Relaxed point defects in Hg2SnSiP4 (I-4)

Each is one defect in a periodic cell, named by the atoms that it adds and removes. Nearby atoms may have rearranged, and its site needn't be the most stable one. Unless it was free, the lattice is the bulk crystal's, which may come from another functional.

One interstitial Cu atom (CuHg16P32Si8Sn8), relaxed in r2SCAN with the lattice free:
65
Lattice="-11.6564 -0.0055 0.0162 -0.0054 -11.7098 -0.0003 17.4609 -17.5561 11.0603" pbc="T T T"
Sn -2.946 -8.767 0.004
Sn -2.948 -2.968 0.01
Sn -8.727 -2.844 0.019
P 1.745 -4.684 1.297
P -1.778 -12.908 1.405
P -7.437 -12.993 1.53
P -4.298 -10.307 1.485
P 1.608 -10.319 1.501
P -7.412 -7.217 1.484
P -1.648 -7.193 1.51
P -4.261 -4.521 1.526
Cu 0.037 -13.019 2.581
Hg -0.037 -15.565 2.724
Hg -5.856 -14.617 2.785
Si -3.006 -11.622 2.78
Si 2.955 -11.604 2.803
Hg -5.85 -8.763 2.785
Hg -0.024 -8.763 2.789
Si -3.003 -5.908 2.805
Si 2.951 -5.908 2.766
P 4.225 -16.248 4.033
P -4.305 -12.97 4.059
P 1.628 -12.905 4.074
P -1.624 -10.357 4.066
P 4.261 -10.308 4.092
P -4.312 -7.194 4.102
P 1.559 -7.156 4.062
P -1.776 -16.351 4.228
Hg 2.837 -14.709 5.511
Hg 2.878 -20.454 5.575
Hg 8.696 -20.489 5.561
Sn -0.035 -17.621 5.617
Sn 5.785 -17.546 5.553
Hg 8.675 -14.481 5.579
Sn -0.028 -11.652 5.565
Sn 5.784 -11.68 5.565
P 1.274 -21.788 7.05
P 1.259 -15.973 7.046
P 7.099 -15.936 7
P 4.449 -13.307 6.983
P 10.332 -13.245 7.034
P 7.093 -21.812 7.05
P 10.29 -19.166 7.066
P 4.481 -19.12 7.05
Hg 2.87 -23.421 8.27
Hg 8.723 -23.365 8.333
Si 5.789 -20.466 8.32
Si 11.623 -20.473 8.337
Hg 2.876 -17.55 8.349
Hg 8.687 -17.522 8.291
Si 5.774 -14.622 8.281
Si 11.618 -14.613 8.307
P 7.126 -25.028 9.543
P 12.949 -25.006 9.577
P 4.446 -21.79 9.58
P 10.295 -21.769 9.628
P 12.953 -19.158 9.612
P 7.117 -19.142 9.597
P 4.46 -15.921 9.598
P 10.283 -15.928 9.577
Hg 5.69 -23.514 10.966
Hg 5.827 -29.2 11.059
Hg 11.607 -29.245 11.059
Sn 8.704 -26.319 11.058
Hg 11.629 -23.405 11.067
